Relaxed crystal structures

RbLaZnTe3 (Cmcm), relaxed in r2SCAN+rVV10:
{"group": "Cmcm", "cell": {"a": 4.534, "b": 15.811, "c": 12.13}, "sites": [["Rb", "4c", 0, 0.7451, 0.25], ["La", "4a", 0, 0, 0], ["Zn", "4c", 0, 0.46, 0.25], ["Te", "8f", 0, 0.3665, 0.0696], ["Te", "4c", 0, 0.0637, 0.25]]}

Rb2ZnSnTe4 (Fddd), relaxed in r2SCAN+rVV10:
{"group": "Fddd", "origin": 2, "cell": {"a": 6.686, "b": 14.726, "c": 25.882}, "sites": [["Rb", "16g", 0.125, 0.125, 0.4413], ["Sn", "8a", 0.125, 0.125, 0.125], ["Zn", "8b", 0.125, 0.125, 0.625], ["Te", "32h", 0.3833, 0.2287, 0.0674]]}

Rb2La2ZnTe5 (Cmcm), relaxed in r2SCAN+rVV10:
{"group": "Cmcm", "cell": {"a": 4.593, "b": 16.774, "c": 20.158}, "sites": [["Rb", "4c", 0, 0.9743, 0.25], ["Rb", "4b", 0, 0.5, 0], ["La", "8f", 0, 0.2256, 0.097], ["Zn", "4c", 0, 0.7025, 0.25], ["Te", "4c", 0, 0.2952, 0.25], ["Te", "8f", 0, 0.6053, 0.1479], ["Te", "8f", 0, 0.8469, 0.0526]]}

Rb2Ac2ZnTe5 (Cmcm), relaxed in r2SCAN+rVV10:
{"group": "Cmcm", "cell": {"a": 4.709, "b": 16.707, "c": 20.724}, "sites": [["Rb", "4c", 0, 0.9701, 0.25], ["Rb", "4b", 0, 0.5, 0], ["Ac", "8f", 0, 0.2236, 0.0973], ["Zn", "4c", 0, 0.6959, 0.25], ["Te", "4c", 0, 0.2902, 0.25], ["Te", "8f", 0, 0.5992, 0.1499], ["Te", "8f", 0, 0.8502, 0.0529]]}

Rb2Ce2ZnTe5 (Cmcm), relaxed in r2SCAN+rVV10:
{"group": "Cmcm", "cell": {"a": 4.554, "b": 16.806, "c": 19.99}, "sites": [["Rb", "4c", 0, 0.9755, 0.25], ["Rb", "4b", 0, 0.5, 0], ["Ce", "8f", 0, 0.2262, 0.0969], ["Zn", "4c", 0, 0.7042, 0.25], ["Te", "4c", 0, 0.2964, 0.25], ["Te", "8f", 0, 0.6071, 0.1472], ["Te", "8f", 0, 0.846, 0.0525]]}

Rb2La2ZnTe5 (P21/m), relaxed in r2SCAN+rVV10:
{"group": "P2_1/m", "cell": {"a": 10.079, "b": 4.592, "c": 17.23, "beta": 94.48}, "sites": [["Rb", "2e", 0.2006, 0.25, 0.3318], ["Rb", "2e", 0.3999, 0.75, 0.0951], ["La", "2e", 0.7052, 0.25, 0.2948], ["La", "2e", 0.9062, 0.75, 0.1005], ["Zn", "2e", 0.5473, 0.75, 0.4429], ["Te", "2e", 0.6863, 0.25, 0.4877], ["Te", "2e", 0.9233, 0.75, 0.2912], ["Te", "2e", 0.1257, 0.25, 0.091], ["Te", "2e", 0.3185, 0.75, 0.8907], ["Te", "2e", 0.5218, 0.25, 0.7049]]}

Rb2Ac2ZnTe5 (C2/m), relaxed in r2SCAN+rVV10:
{"group": "C2/m", "cell": {"a": 16.654, "b": 4.713, "c": 20.733, "beta": 91.62}, "sites": [["Rb", "4i", 0.2294, 0, 0.6054], ["Rb", "4i", 0.2722, 0, 0.1343], ["Ac", "2a", 0, 0, 0], ["Ac", "2d", 0, 0.5, 0.5], ["Ac", "4i", 0.0406, 0, 0.3012], ["Zn", "4i", 0.4473, 0, 0.8545], ["Te", "4i", 0.044, 0, 0.8464], ["Te", "4i", 0.1232, 0, 0.4488], ["Te", "4i", 0.3403, 0, 0.7583], ["Te", "4i", 0.3664, 0, 0.9627], ["Te", "4i", 0.4195, 0, 0.3498]]}

Rb2La2ZnTe5 (C2/m), relaxed in r2SCAN+rVV10:
{"group": "C2/m", "cell": {"a": 16.7, "b": 4.596, "c": 20.135, "beta": 91.17}, "sites": [["Rb", "4i", 0.2295, 0, 0.6053], ["Rb", "4i", 0.2695, 0, 0.1335], ["La", "2a", 0, 0, 0], ["La", "2d", 0, 0.5, 0.5], ["La", "4i", 0.0394, 0, 0.3018], ["Zn", "4i", 0.4518, 0, 0.8544], ["Te", "4i", 0.0467, 0, 0.8456], ["Te", "4i", 0.1189, 0, 0.4486], ["Te", "4i", 0.3446, 0, 0.7564], ["Te", "4i", 0.3705, 0, 0.9659], ["Te", "4i", 0.4226, 0, 0.3502]]}
